Relaxed crystal structures

K(HF)(H2PO4) (P21/c), relaxed in r2SCAN:
{"group": "P2_1/c", "cell": {"a": 6.166, "b": 12.117, "c": 6.985, "beta": 115.51}, "sites": [["K", "4e", 0.1417, 0.1326, 0.386], ["H", "4e", 0.0264, 0.6139, 0.7045], ["H", "4e", 0.4558, 0.7075, 0.2823], ["H", "4e", 0.4711, 0.5192, 0.3106], ["P", "4e", 0.3496, 0.6407, 0.5927], ["O", "4e", 0.0995, 0.6671, 0.5687], ["O", "4e", 0.3667, 0.6208, 0.3856], ["O", "4e", 0.4456, 0.5366, 0.7411], ["O", "4e", 0.475, 0.2386, 0.7889], ["F", "4e", 0.0262, 0.0752, 0.6934]]}

KPrO2 (R-3m), relaxed in r2SCAN:
{"group": "R-3m", "cell": {"a": 3.663, "c": 18.761}, "sites": [["K", "3a", 0, 0, 0], ["Pr", "3b", 0, 0, 0.5], ["O", "6c", 0, 0, 0.2316]]}

KPbVO4 (Pnma), relaxed in PBEsol:
{"group": "Pnma", "cell": {"a": 7.67, "b": 5.735, "c": 10.064}, "sites": [["K", "4c", 0.182, 0.25, 0.0936], ["Pb", "4c", 0.0089, 0.25, 0.7156], ["V", "4c", 0.2481, 0.25, 0.4222], ["O", "4c", 0.0335, 0.25, 0.3884], ["O", "4c", 0.2784, 0.25, 0.5939], ["O", "8d", 0.1566, 0.5054, 0.8566]]}

K3Nd(PO4)2 (P21/m), relaxed in r2SCAN:
{"group": "P2_1/m", "cell": {"a": 7.439, "b": 5.649, "c": 9.551, "beta": 90.77}, "sites": [["K", "2e", 0.008, 0.25, 0.1898], ["K", "2e", 0.3001, 0.25, 0.9173], ["K", "2e", 0.863, 0.25, 0.5942], ["Nd", "2e", 0.5069, 0.25, 0.2926], ["P", "2e", 0.3033, 0.25, 0.5745], ["P", "2e", 0.7359, 0.25, 0.9141], ["O", "2e", 0.2166, 0.25, 0.4261], ["O", "2e", 0.509, 0.25, 0.5547], ["O", "2e", 0.6789, 0.25, 0.0693], ["O", "2e", 0.9398, 0.25, 0.9002], ["O", "4f", 0.2459, 0.0266, 0.6555], ["O", "4f", 0.3434, 0.5274, 0.159]]}

KNdPdO3 (C2/m), relaxed in r2SCAN:
{"group": "C2/m", "cell": {"a": 13.262, "b": 3.95, "c": 7.407, "beta": 105.07}, "sites": [["K", "4i", 0.1428, 0, 0.0648], ["Nd", "4i", 0.1495, 0, 0.5794], ["Pd", "4i", 0.4937, 0, 0.7268], ["O", "4i", 0.0063, 0, 0.3051], ["O", "4i", 0.3322, 0, 0.6346], ["O", "4i", 0.348, 0, 0.2188]]}
